Relaxed structures: P63/mmc Co(10-11) on I4/mcm V5Si3(100)

4 cells of Co(10-11) on 1 of V5Si3(100), with [1-210] along [001]; the film is strained by +2.9% and −4.9% in the plane and +1.1% along its normal. The learned potential PET-MAD placed the film on the substrate, for up to three pairs of terminations. DFT then relaxed up to 6 Å on each side of the interface, with the rest of the substrate held and the rest of the film rigid, and the same atoms of each slab alone.

The interface (56 Co, 18 Si and 30 V atoms), relaxed in r2SCAN+rVV10:
104
Lattice="4.6904 0 0 0 9.3401 0 0 0 40.32" pbc="T T F"
Si 2.351 1.678 7.047
Si 0.004 7.668 7.052
V 0.006 2.461 7.771
V 2.351 6.878 7.774
Si 1.178 4.669 8.308
Si 3.523 4.669 8.311
V 1.18 0.002 8.481
V 3.518 0.002 8.482
V 2.349 2.645 9.266
V 0.004 6.693 9.264
Si 0.003 1.549 10.031
Si 2.349 7.793 10.032
V 0.002 3.999 10.508
V 2.347 5.343 10.508
V 2.347 0.714 11.056
V 0.003 8.63 11.055
Si 2.344 3.137 11.617
Si 4.687 6.204 11.616
V 0 2.099 12.443
V 2.345 7.241 12.443
Si 1.173 0 13.138
Si 3.518 0 13.138
V 1.173 4.67 13.138
V 3.518 4.67 13.138
V 2.345 2.099 13.833
V 0 7.241 13.833
Si 0 3.119 14.69
Si 2.345 6.221 14.69
V 4.686 0.693 15.238
V 2.345 8.646 15.235
V 2.349 3.971 15.675
V 0.004 5.366 15.673
Si 2.336 1.571 16.293
Si 0.003 7.769 16.299
V 4.685 2.574 17.08
V 2.354 6.774 17.108
Si 1.179 4.67 17.744
Si 3.529 4.662 17.745
V 1.165 0.003 17.82
V 3.497 9.334 17.813
V 2.318 2.645 18.626
V 0.023 6.691 18.626
Si 4.61 1.639 19.373
Si 2.356 7.731 19.446
V 0.031 4.064 19.822
V 2.377 5.305 19.765
V 2.249 0.732 20.131
V 4.672 8.645 20.118
Co 3.754 6.632 21.423
Co 0.895 2.224 21.532
Co 3.301 2.274 21.542
Co 1.354 6.745 21.502
Co 1.998 4.298 21.851
Co 4.341 4.449 22.038
Co 3.018 8.83 21.987
Co 0.707 9.109 22.183
Co 1.995 1.178 23.526
Co 4.266 1.139 23.59
Co 0.629 5.785 23.624
Co 2.922 5.798 23.568
Co 0.74 3.265 23.812
Co 4.228 7.887 23.842
Co 3.08 3.335 23.858
Co 1.883 7.95 23.882
Co 0.728 0.037 25.456
Co 3.074 0.013 25.472
Co 1.883 4.684 25.499
Co 4.229 4.694 25.486
Co 1.893 2.215 25.738
Co 4.235 2.242 25.759
Co 0.726 6.903 25.774
Co 3.071 6.865 25.759
Co 0.722 3.646 27.368
Co 3.067 3.646 27.368
Co 1.894 8.316 27.368
Co 4.239 8.316 27.368
Co 0.722 1.138 27.685
Co 3.067 1.138 27.685
Co 1.894 5.808 27.685
Co 4.239 5.808 27.685
Co 1.894 2.611 29.273
Co 4.239 2.611 29.273
Co 0.722 7.281 29.273
Co 3.067 7.281 29.273
Co 1.894 0.103 29.59
Co 4.239 0.103 29.59
Co 0.722 4.773 29.59
Co 3.067 4.773 29.59
Co 0.722 1.576 31.178
Co 3.067 1.576 31.178
Co 1.894 6.246 31.178
Co 4.239 6.246 31.178
Co 1.894 3.738 31.495
Co 4.239 3.738 31.495
Co 0.722 8.408 31.495
Co 3.067 8.408 31.495
Co 1.894 0.541 33.082
Co 4.239 0.541 33.082
Co 0.722 5.211 33.082
Co 3.067 5.211 33.082
Co 0.722 2.703 33.4
Co 3.067 2.703 33.4
Co 1.894 7.373 33.4
Co 4.239 7.373 33.4

The strained slab of P63/mmc Co(10-11) alone (56 Co atoms), relaxed in r2SCAN+rVV10:
56
Lattice="4.6904 0 0 0 9.3401 0 0 0 25.6" pbc="T T F"
Co 0.766 2.268 6.999
Co 3.112 2.268 6.999
Co 1.939 6.938 6.999
Co 4.284 6.938 6.999
Co 1.94 4.524 7.233
Co 4.285 4.524 7.233
Co 0.767 9.194 7.233
Co 3.112 9.194 7.233
Co 1.94 1.196 8.875
Co 4.285 1.196 8.875
Co 0.767 5.865 8.875
Co 3.112 5.865 8.875
Co 0.767 3.409 9.105
Co 3.112 3.409 9.105
Co 1.94 8.079 9.105
Co 4.285 8.079 9.105
Co 0.767 0.141 10.759
Co 3.112 0.141 10.759
Co 1.94 4.811 10.759
Co 4.285 4.811 10.759
Co 1.94 2.354 11.031
Co 4.285 2.354 11.031
Co 0.767 7.024 11.031
Co 3.112 7.024 11.031
Co 0.767 3.8 12.641
Co 3.112 3.8 12.641
Co 1.94 8.47 12.641
Co 4.285 8.47 12.641
Co 0.767 1.292 12.959
Co 3.112 1.292 12.959
Co 1.94 5.962 12.959
Co 4.285 5.962 12.959
Co 1.94 2.765 14.546
Co 4.285 2.765 14.546
Co 0.767 7.435 14.546
Co 3.112 7.435 14.546
Co 1.94 0.257 14.864
Co 4.285 0.257 14.864
Co 0.767 4.927 14.864
Co 3.112 4.927 14.864
Co 0.767 1.73 16.451
Co 3.112 1.73 16.451
Co 1.94 6.4 16.451
Co 4.285 6.4 16.451
Co 1.94 3.892 16.768
Co 4.285 3.892 16.768
Co 0.767 8.562 16.768
Co 3.112 8.562 16.768
Co 1.94 0.695 18.356
Co 4.285 0.695 18.356
Co 0.767 5.365 18.356
Co 3.112 5.365 18.356
Co 0.767 2.857 18.673
Co 3.112 2.857 18.673
Co 1.94 7.527 18.673
Co 4.285 7.527 18.673

The interface (56 Co, 18 Si and 30 V atoms), relaxed in r2SCAN+rVV10:
104
Lattice="4.6904 0 0 0 9.3401 0 0 0 40.32" pbc="T T F"
V 0.001 3.892 7.222
V 2.346 5.445 7.219
V 2.347 0.636 7.621
V 0.001 8.696 7.624
Si 2.348 3.059 7.902
Si 4.689 6.279 7.902
V 0.001 2.046 8.739
V 2.345 7.297 8.738
V 1.174 4.67 9.462
V 3.518 4.669 9.466
Si 1.175 0.002 9.613
Si 3.52 0 9.614
V 2.349 2.131 10.249
V 0.001 7.21 10.247
Si 0.003 3.126 11.038
Si 2.345 6.217 11.037
V 0.002 0.717 11.666
V 2.347 8.625 11.666
V 2.347 3.965 12.093
V 0.001 5.38 12.095
Si 2.345 1.551 12.635
Si 0 7.789 12.635
V 0 2.571 13.491
V 2.345 6.769 13.491
V 1.173 0 14.186
V 3.518 0 14.186
Si 1.173 4.67 14.186
Si 3.518 4.67 14.186
V 2.345 2.571 14.882
V 0 6.769 14.882
Si 4.676 1.513 15.682
Si 2.361 7.823 15.67
V 0.013 3.93 16.269
V 2.35 5.397 16.277
V 2.355 0.68 16.846
V 0.057 8.647 16.84
Si 2.408 3.171 17.342
Si 4.686 6.156 17.319
V 2.337 7.313 17.948
V 0.123 2.001 17.981
Si 3.6 0.002 18.958
V 1.171 4.672 18.98
V 3.514 4.695 19.085
Si 1.255 9.325 19.145
V 4.515 7.177 19.52
V 2.651 2.149 19.562
Si 0.372 2.564 20.196
Si 2.101 6.763 20.16
Co 3.026 8.601 21.331
Co 1.869 3.928 21.385
Co 0.674 8.537 21.413
Co 4.119 3.948 21.563
Co 1.764 1.362 21.709
Co 0.682 5.948 21.715
Co 4.085 1.335 21.82
Co 3.114 6.037 21.889
Co 1.835 7.46 23.349
Co 0.662 2.789 23.355
Co 2.984 2.772 23.387
Co 4.203 7.487 23.359
Co 0.625 0.324 23.627
Co 2.95 0.278 23.603
Co 1.858 4.97 23.625
Co 4.213 4.966 23.715
Co 1.818 1.713 25.279
Co 4.161 1.712 25.265
Co 0.674 6.402 25.283
Co 3.011 6.403 25.265
Co 0.675 3.879 25.541
Co 1.827 8.566 25.526
Co 4.173 8.573 25.524
Co 3.011 3.899 25.551
Co 0.662 0.662 27.156
Co 3.007 0.662 27.156
Co 1.835 5.332 27.156
Co 4.18 5.332 27.156
Co 1.835 2.825 27.474
Co 4.18 2.825 27.474
Co 0.662 7.495 27.474
Co 3.007 7.495 27.474
Co 0.662 4.297 29.061
Co 3.007 4.297 29.061
Co 1.835 8.967 29.061
Co 4.18 8.967 29.061
Co 0.662 1.79 29.379
Co 3.007 1.79 29.379
Co 1.835 6.46 29.379
Co 4.18 6.46 29.379
Co 1.835 3.262 30.966
Co 4.18 3.262 30.966
Co 0.662 7.932 30.966
Co 3.007 7.932 30.966
Co 1.835 0.755 31.284
Co 4.18 0.755 31.284
Co 0.662 5.425 31.284
Co 3.007 5.425 31.284
Co 0.662 2.227 32.871
Co 3.007 2.227 32.871
Co 1.835 6.897 32.871
Co 4.18 6.897 32.871
Co 1.835 4.39 33.188
Co 4.18 4.39 33.188
Co 0.662 9.06 33.188
Co 3.007 9.06 33.188

The interface (56 Co, 18 Si and 30 V atoms), relaxed in r2SCAN+rVV10:
104
Lattice="4.6904 0 0 0 9.3401 0 0 0 40.32" pbc="T T F"
V 0.003 3.94 6.712
V 2.349 5.403 6.706
Si 2.35 2.988 7.369
Si 0.004 6.354 7.365
V 0.005 2.198 8.28
V 2.348 7.14 8.28
Si 1.175 0.001 8.774
Si 3.522 9.338 8.771
V 1.175 4.673 8.958
V 3.522 4.67 8.96
V 2.351 2.067 9.682
V 0.007 7.272 9.682
Si 0.004 3.128 10.523
Si 2.35 6.215 10.523
V 0.001 0.673 10.973
V 2.347 8.67 10.973
V 2.348 3.961 11.536
V 0.003 5.383 11.538
Si 2.342 1.536 12.069
Si 4.689 7.804 12.069
V 0 2.571 12.914
V 2.345 6.769 12.914
V 1.173 0 13.609
V 3.518 0 13.609
Si 1.173 4.67 13.609
Si 3.518 4.67 13.609
V 2.345 2.571 14.305
V 0 6.769 14.305
Si 0 1.536 15.15
Si 2.345 7.799 15.15
V 4.689 3.97 15.694
V 2.344 5.369 15.69
V 2.344 0.656 16.253
V 4.689 8.675 16.253
Si 2.343 3.1 16.72
Si 4.688 6.241 16.71
V 4.688 2.013 17.529
V 2.343 7.305 17.527
V 1.171 4.683 18.226
V 3.515 4.683 18.226
Si 1.169 9.323 18.493
Si 3.517 9.323 18.493
V 2.343 2.112 18.971
V 4.688 7.194 18.972
Si 4.688 2.973 19.742
Si 2.342 6.423 19.781
V 2.342 4.027 20.528
V 4.687 5.341 20.566
Co 2.339 2.067 21.818
Co 4.684 2.2 21.914
Co 1.205 6.883 21.861
Co 3.478 6.883 21.861
Co 4.686 9.043 22.076
Co 2.341 9.098 22.097
Co 1.164 4.327 22.487
Co 3.518 4.328 22.488
Co 1.164 1.043 23.816
Co 3.517 1.043 23.816
Co 4.686 5.892 23.81
Co 2.341 5.825 23.889
Co 1.17 8.008 24.041
Co 3.512 8.008 24.041
Co 2.341 3.151 24.146
Co 4.686 3.184 24.184
Co 2.341 0.021 25.741
Co 4.686 0.008 25.741
Co 1.167 4.694 25.726
Co 3.515 4.694 25.726
Co 1.17 2.171 26.035
Co 3.512 2.171 26.035
Co 2.341 6.907 26.005
Co 4.686 6.891 25.989
Co 2.341 3.635 27.626
Co 4.686 3.635 27.626
Co 1.168 8.305 27.626
Co 3.514 8.305 27.626
Co 2.341 1.127 27.943
Co 4.686 1.127 27.943
Co 1.168 5.797 27.943
Co 3.514 5.797 27.943
Co 1.168 2.6 29.531
Co 3.514 2.6 29.531
Co 2.341 7.27 29.531
Co 4.686 7.27 29.531
Co 1.168 0.092 29.848
Co 3.514 0.092 29.848
Co 2.341 4.762 29.848
Co 4.686 4.762 29.848
Co 2.341 1.565 31.436
Co 4.686 1.565 31.436
Co 1.168 6.235 31.436
Co 3.514 6.235 31.436
Co 1.168 3.727 31.753
Co 3.514 3.727 31.753
Co 2.341 8.397 31.753
Co 4.686 8.397 31.753
Co 1.168 0.53 33.34
Co 3.514 0.53 33.34
Co 2.341 5.2 33.34
Co 4.686 5.2 33.34
Co 2.341 2.692 33.658
Co 4.686 2.692 33.658
Co 1.168 7.362 33.658
Co 3.514 7.362 33.658

The slab of I4/mcm V5Si3(100) alone (18 Si and 30 V atoms), relaxed in r2SCAN+rVV10:
48
Lattice="4.6904 0 0 0 9.3401 0 0 0 26.88" pbc="T T F"
V 0.003 3.94 6.542
V 2.349 5.403 6.537
Si 2.35 2.988 7.199
Si 0.004 6.354 7.196
V 0.005 2.198 8.111
V 2.348 7.14 8.11
Si 1.175 0.001 8.604
Si 3.522 9.338 8.601
V 1.175 4.673 8.788
V 3.522 4.67 8.79
V 2.351 2.067 9.513
V 0.007 7.272 9.512
Si 0.004 3.128 10.353
Si 2.35 6.215 10.353
V 0.001 0.673 10.803
V 2.347 8.67 10.803
V 2.348 3.961 11.366
V 0.003 5.383 11.368
Si 2.342 1.536 11.899
Si 4.689 7.804 11.899
V 0 2.571 12.744
V 2.345 6.769 12.744
V 1.173 0 13.44
V 3.518 0 13.44
Si 1.173 4.67 13.44
Si 3.518 4.67 13.44
V 2.345 2.571 14.135
V 0 6.769 14.135
Si 0 1.536 15.005
Si 2.345 7.804 15.005
V 0 3.969 15.519
V 2.345 5.371 15.519
V 2.345 0.666 16.105
V 0 8.674 16.105
Si 2.345 3.121 16.527
Si 0 6.219 16.528
V 0 2.062 17.407
V 2.345 7.278 17.407
V 1.172 4.67 18.071
V 3.517 4.67 18.071
Si 1.172 0 18.348
Si 3.518 0 18.348
V 2.345 2.221 18.769
V 0 7.119 18.77
Si 0 3.046 19.686
Si 2.345 6.294 19.685
V 2.345 3.932 20.414
V 0 5.407 20.413
